Relaxed surfaces of W2Si3O12 (Pbcn)

Miller indices refer to the conventional cell with roughly a = 12.2 Å, b = 8.8 Å, c = 8.8 Å. A slab's termination, or an adsorbate's site, needn't be the most stable one. Unless it was free, the lattice is the bulk crystal's, which may come from another functional.

A (001) slab (96 O, 24 Si and 16 W atoms), relaxed in r2SCAN with the first 68 atoms held:
136
Lattice="8.7551 0 0 0 12.2059 0 0 0 31.8992" pbc="T T F"
O 7.489 8.147 11.767
O 3.111 10.161 11.767
Si 8.514 0 12.126
Si 4.136 6.103 12.126
O 3.111 2.044 12.484
O 7.489 4.059 12.484
O 0.69 1.06 12.914
O 5.068 5.043 12.914
O 3.187 6.918 13.145
O 7.564 11.391 13.145
Si 7.818 7.849 13.325
Si 3.44 10.459 13.325
O 0.665 7.861 13.546
O 5.042 10.448 13.546
O 7.202 6.424 13.738
O 2.824 11.885 13.738
W 2.181 1.456 14.034
W 6.559 4.647 14.034
O 7.175 9.009 14.263
O 2.797 9.3 14.263
O 5.958 2.906 14.386
O 1.581 3.197 14.386
W 2.196 7.559 14.615
W 6.574 10.75 14.615
O 5.931 0.321 14.911
O 1.553 5.782 14.911
O 3.713 1.758 15.102
O 8.09 4.345 15.102
Si 5.315 1.747 15.323
Si 0.937 4.356 15.323
O 1.191 0.815 15.503
O 5.568 5.288 15.503
O 3.687 7.163 15.735
O 8.065 11.146 15.735
O 1.266 8.147 16.164
O 5.644 10.161 16.164
Si 0.241 0 16.523
Si 4.619 6.103 16.523
O 5.644 2.044 16.882
O 1.266 4.059 16.882
O 8.065 1.06 17.311
O 3.687 5.043 17.311
O 5.568 6.918 17.543
O 1.191 11.391 17.543
Si 0.937 7.849 17.723
Si 5.315 10.459 17.723
O 8.09 7.861 17.944
O 3.713 10.448 17.944
O 1.553 6.424 18.135
O 5.931 11.885 18.135
W 6.574 1.456 18.431
W 2.196 4.647 18.431
O 1.581 9.009 18.66
O 5.958 9.3 18.66
O 2.797 2.906 18.783
O 7.175 3.197 18.783
W 6.559 7.559 19.012
W 2.181 10.75 19.012
O 2.824 0.321 19.308
O 7.202 5.782 19.308
O 5.042 1.758 19.5
O 0.665 4.345 19.5
Si 3.44 1.747 19.72
Si 7.818 4.356 19.72
O 7.564 0.815 19.901
O 3.187 5.288 19.901
O 5.068 7.163 20.132
O 0.69 11.146 20.132
O 2.296 7.736 7.823
O 6.674 10.573 7.823
O 7.716 0.928 8.318
O 3.338 5.175 8.318
O 5.358 2.042 8.418
O 0.98 4.061 8.418
Si 3.361 6.747 8.664
Si 7.738 11.562 8.664
O 4.896 7.16 9.018
Si 1.108 7.777 9.041
Si 5.486 10.531 9.041
O 0.518 11.149 9.018
O 8.254 7.718 9.102
O 3.877 10.591 9.102
W 6.5 1.676 9.627
W 2.123 4.427 9.627
O 1.961 6.567 9.788
O 6.339 11.742 9.788
O 2.886 2.78 9.937
O 7.264 3.323 9.937
O 1.654 9.052 9.9
O 6.031 9.257 9.9
W 6.481 7.525 10.283
W 2.103 10.784 10.283
O 2.74 0.323 10.47
O 7.118 5.78 10.47
O 5.112 1.554 10.948
O 0.734 4.549 10.948
O 7.831 0.91 11.028
Si 3.505 1.69 10.965
Si 7.883 4.413 10.965
O 3.453 5.193 11.028
O 5.153 7.252 11.533
O 0.775 11.057 11.533
O 7.435 8.06 20.631
O 3.058 10.249 20.631
Si 4.107 6.125 20.917
Si 8.484 12.184 20.917
O 3.382 2.039 21.338
O 7.76 4.064 21.338
O 0.517 1.18 21.627
O 4.895 4.923 21.627
O 3.197 6.94 21.963
O 7.575 11.369 21.963
O 5.309 0.455 22.315
O 0.932 5.648 22.315
Si 7.224 7.907 22.253
Si 2.846 10.402 22.253
Si 4.456 1.791 22.593
Si 0.079 4.312 22.593
O 6.475 6.549 22.651
O 2.098 11.76 22.651
O 2.048 9.123 22.788
O 6.425 9.186 22.788
O 5.5 2.942 22.996
O 1.123 3.161 22.996
W 1.652 7.297 22.994
O 8.632 7.882 23.032
O 4.254 10.427 23.032
W 6.03 11.012 22.994
W 1.578 1.321 23.196
W 5.955 4.782 23.196
O 3.344 1.634 23.791
O 7.721 4.469 23.791
O 0.656 0.924 24.545
O 5.034 5.179 24.545
O 2.049 6.952 24.59
O 6.427 11.357 24.59

A (100) slab (48 O, 12 Si and 8 W atoms), relaxed in r2SCAN with the first 28 atoms held:
68
Lattice="8.7551 0 0 0 8.7944 0 0 0 27.2375" pbc="T T F"
O 7.564 3.218 11.383
O 1.191 7.615 11.383
O 0.69 1.41 11.627
O 8.065 5.808 11.627
W 2.181 0.29 12.023
W 6.574 4.687 12.023
Si 3.44 3.398 12.314
O 5.042 3.619 12.325
Si 5.315 7.796 12.314
O 3.713 8.016 12.325
O 3.111 1.84 12.612
O 5.644 6.237 12.612
O 2.797 4.336 13.473
O 5.958 8.733 13.473
O 7.175 4.336 13.765
O 1.581 8.733 13.765
O 7.489 1.84 14.626
O 1.266 6.237 14.626
Si 7.818 3.398 14.924
O 0.665 3.619 14.913
Si 0.937 7.796 14.924
O 8.09 8.016 14.913
W 6.559 0.29 15.214
W 2.196 4.687 15.214
O 5.068 1.41 15.61
O 3.687 5.808 15.61
O 3.187 3.218 15.855
O 5.568 7.615 15.855
O 7.271 0.046 7.372
O 1.484 4.443 7.372
O 3.125 2.603 8.363
O 5.63 7 8.363
O 5.109 0.884 8.736
O 3.646 5.281 8.736
W 2.024 4.152 8.947
W 6.731 8.549 8.947
Si 3.71 1.398 9.159
Si 5.046 5.795 9.159
O 0.646 2.973 9.472
O 8.109 7.371 9.472
O 7.555 1.178 9.815
O 1.2 5.575 9.815
O 2.838 0.597 10.185
O 5.917 4.995 10.185
Si 8.521 2.203 10.571
Si 0.235 6.6 10.571
O 2.926 3.695 10.837
O 5.829 8.092 10.837
O 7.303 3.695 16.4
O 1.452 8.092 16.4
Si 4.143 2.203 16.666
Si 4.612 6.6 16.666
O 7.216 0.597 17.053
O 1.539 4.995 17.053
O 3.177 1.178 17.423
O 5.578 5.575 17.423
O 5.023 2.973 17.765
O 3.732 7.371 17.765
Si 8.087 1.398 18.079
Si 0.668 5.795 18.079
W 6.401 4.152 18.291
W 2.354 8.549 18.291
O 0.732 0.884 18.502
O 8.024 5.281 18.502
O 7.503 2.603 18.874
O 1.252 7 18.874
O 2.893 0.046 19.866
O 5.862 4.443 19.866

A (010) slab (96 O, 24 Si and 16 W atoms), relaxed in r2SCAN with the first 68 atoms held:
136
Lattice="8.7944 0 0 0 12.2059 0 0 0 31.7681" pbc="T T F"
Si 6.596 0 11.748
O 1.41 1.06 12.197
O 3.619 4.345 12.171
O 0.778 7.861 12.171
O 2.987 11.146 12.197
Si 7.796 4.356 12.444
Si 5.396 7.849 12.444
O 7.615 0.815 12.697
O 5.576 11.391 12.697
O 6.237 4.059 12.773
O 6.954 8.147 12.773
O 8.733 3.197 13.087
O 8.208 5.782 13.06
O 4.983 6.424 13.06
O 4.459 9.009 13.087
W 0.29 1.456 13.688
W 4.687 4.647 13.703
W 8.504 7.559 13.703
W 4.107 10.75 13.688
O 3.811 0.321 14.331
O 4.336 2.906 14.303
O 0.062 9.3 14.303
O 0.586 11.885 14.331
O 1.84 2.044 14.618
O 2.557 10.161 14.618
O 3.218 5.288 14.693
O 1.179 6.918 14.693
Si 3.398 1.747 14.947
Si 0.999 10.459 14.947
O 8.016 1.758 15.219
O 5.808 5.043 15.194
O 7.384 7.163 15.194
O 5.175 10.448 15.219
Si 2.199 6.103 15.643
Si 6.596 6.103 16.125
O 3.619 1.758 16.549
O 0.778 10.448 16.549
O 1.41 5.043 16.574
O 2.987 7.163 16.574
Si 7.796 1.747 16.821
Si 5.396 10.459 16.821
O 7.615 5.288 17.075
O 5.576 6.918 17.075
O 6.237 2.044 17.15
O 6.954 10.161 17.15
O 8.208 0.321 17.437
O 4.983 11.885 17.437
O 8.733 2.906 17.465
O 4.459 9.3 17.465
W 4.687 1.456 18.08
W 0.29 4.647 18.065
W 4.107 7.559 18.065
W 8.504 10.75 18.08
O 4.336 3.197 18.681
O 3.811 5.782 18.708
O 0.586 6.424 18.708
O 0.062 9.009 18.681
O 1.84 4.059 18.995
O 2.557 8.147 18.995
O 3.218 0.815 19.071
O 1.179 11.391 19.071
Si 3.398 4.356 19.325
Si 0.999 7.849 19.325
O 5.808 1.06 19.572
O 8.016 4.345 19.597
O 5.175 7.861 19.597
O 7.384 11.146 19.572
Si 2.199 0 20.021
O 1.415 3.257 7.585
O 4.032 7.22 7.61
O 1.132 10.524 7.576
O 3.385 1.421 7.695
O 6.124 2.075 8.31
O 8.23 4.995 8.344
O 7.263 10.02 8.347
O 8.04 0.225 8.562
O 5.184 11.828 8.77
W 0.127 10.749 8.902
W 4.446 1.369 8.993
W 0.633 3.784 8.973
O 4.882 9.296 9.012
O 6.263 6.577 9.102
Si 7.256 1.42 9.247
Si 5.96 10.463 9.231
W 4.366 7.425 9.266
Si 7.589 5.913 9.622
O 8.496 2.395 9.676
O 4.192 3.079 9.817
O 4.021 5.669 9.921
O 0.091 6.818 9.915
O 2.602 7.811 10.035
O 0.468 9.315 10.02
O 1.872 4.256 10.229
O 1.18 11.73 10.173
O 3.446 0.75 10.468
O 6.351 1.2 10.631
Si 3.512 4.325 10.555
Si 1.073 7.924 10.557
O 6.808 10.949 10.64
O 7.742 4.695 10.797
O 5.265 7.929 10.918
Si 2.241 0.03 11.253
Si 6.639 0.03 20.515
O 0.868 7.929 20.85
O 3.345 4.695 20.971
O 1.954 1.2 21.137
O 2.41 10.949 21.128
Si 7.909 4.325 21.214
Si 5.47 7.924 21.211
O 7.843 0.75 21.3
O 6.269 4.256 21.54
O 5.577 11.73 21.595
O 6.999 7.811 21.733
O 4.866 9.315 21.748
O 8.418 5.669 21.847
O 4.488 6.818 21.853
O 8.589 3.079 21.951
O 4.099 2.395 22.092
Si 3.192 5.913 22.146
Si 2.859 1.42 22.521
W 8.764 7.425 22.502
Si 1.563 10.463 22.537
O 1.866 6.577 22.666
W 0.049 1.369 22.775
W 5.03 3.784 22.795
O 0.485 9.296 22.756
W 4.524 10.749 22.866
O 0.787 11.828 22.998
O 3.643 0.225 23.206
O 3.833 4.995 23.425
O 2.866 10.02 23.421
O 1.727 2.075 23.458
O 7.782 1.421 24.073
O 5.812 3.257 24.183
O 8.429 7.22 24.158
O 5.53 10.524 24.192

A (111) slab (96 O, 24 Si and 16 W atoms), relaxed in r2SCAN with the first 50 atoms held:
136
Lattice="12.4094 0 0 6.1769 13.6924 0 0 0 25.2433" pbc="T T F"
Si 9.302 0.286 10.61
O 7.81 9.45 10.614
Si 7.952 11.05 10.611
Si 7.602 4.167 10.684
O 5.72 7.797 10.818
O 4.603 10.191 10.788
O 15.521 7.989 10.981
O 10.029 1.623 11.126
O 11.518 11.116 11.14
Si 1.416 1.848 11.391
Si 4.504 8.695 11.391
O 13.118 9.042 11.417
O 6.315 3.733 11.562
O 8.938 4.04 11.591
O 12.432 2.596 11.72
W 4.477 3.314 11.721
W 10.693 3.319 11.711
O 2.631 2.84 11.779
O 14.505 13.384 11.756
O 13.458 6.467 11.895
O 8.162 11.577 12.133
O 7.908 7.348 12.241
Si 12.39 10.246 12.193
O 1.468 0.491 12.263
O 11.366 4.952 12.342
O 13.509 11.187 12.901
O 4.82 1.955 12.98
O 4.557 8.791 13.002
O 4.303 4.561 13.111
Si 12.484 5.892 13.05
O 11.417 9.671 13.349
O 10.369 2.755 13.488
W 7.988 12.824 13.522
W 14.182 12.819 13.532
O 9.834 13.298 13.464
O 12.442 13.542 13.524
O 15.936 12.098 13.652
O 6.15 12.405 13.681
O 11.757 7.097 13.826
Si 4.872 0.597 13.852
Si 7.961 7.444 13.852
O 8.668 0.823 14.117
O 13.356 5.023 14.103
O 9.353 8.15 14.263
O 6.745 8.342 14.425
O 7.862 5.948 14.456
Si 9.395 2.16 14.633
Si 4.513 5.088 14.632
O 4.655 6.688 14.629
Si 17.273 11.971 14.56
O 1.599 1.838 6.632
O 10.732 7.526 7.324
O 10.409 4.956 7.499
O 10.626 11.583 7.465
O 5.412 11.825 7.643
O 9.806 2.452 7.858
O 6.27 1.589 7.985
W 1.936 2.551 8.117
O 2.932 4.196 8.064
O 3.612 1.604 8.152
W 8.086 1.99 8.242
O 12.597 3.333 8.171
Si 11.021 3.772 8.279
O 5.035 9.303 8.527
O 15.469 11.062 8.534
O 4.531 6.526 8.615
O 7.016 7.637 8.721
Si 14.112 10.354 8.741
Si 10.849 7.942 8.813
O 12.903 11.31 8.771
O 14.03 8.804 8.897
Si 4.927 1.179 8.959
Si 5.422 7.844 8.994
Si 3.447 5.376 9.094
O 10.897 9.523 9.127
W 10.948 11.438 9.125
O 7.696 3.424 9.243
W 17.306 11.316 9.18
O 8.312 0.568 9.313
O 14.484 6.16 9.432
O 11.247 13.345 9.388
O 12.069 7.25 9.706
O 9.175 11.557 9.731
O 1.512 1.63 9.763
O 9.546 7.466 9.833
O 10.846 3.762 9.91
O 6.589 11.617 9.973
O 16.556 12.906 10.029
O 4.881 2.087 10.31
O 7.482 5.716 10.284
O 4.052 4.642 10.407
W 7.867 7.567 10.396
W 13.734 7.551 10.428
W 4.598 8.572 14.847
W 11.14 8.587 14.815
O 8.413 11.496 14.837
O 1.407 0.359 14.933
O 4.983 10.422 14.959
O 8.319 3.232 15.214
O 5.876 4.521 15.27
O 14.028 12.376 15.333
O 15.328 8.672 15.411
O 4.776 0.816 15.48
O 3.29 4.581 15.512
O 12.805 8.888 15.537
O 10.39 9.978 15.811
O 10.385 1.878 15.93
O 13.627 2.794 15.855
O 17.179 12.714 16
W 13.927 4.701 16.118
W 7.569 4.822 16.064
O 13.977 6.616 16.117
Si 9.018 10.762 16.149
Si 7.043 8.294 16.249
Si 1.361 1.267 16.285
O 10.844 7.334 16.346
Si 14.025 8.196 16.43
O 11.971 4.828 16.473
Si 10.762 5.784 16.502
O 5.449 8.501 16.523
O 7.934 9.613 16.628
O 9.406 5.077 16.709
O 7.43 6.835 16.717
W 10.612 0.456 17.001
Si 13.853 12.366 16.964
O 2.676 0.842 17.092
O 12.277 12.806 17.072
W 10.529 13.588 17.126
O 9.533 11.942 17.179
O 12.428 0.857 17.258
O 15.068 13.687 17.385
O 7.053 4.314 17.6
O 14.465 11.183 17.745
O 14.249 4.556 17.778
O 14.142 8.613 17.919
O 4.689 0.608 18.611
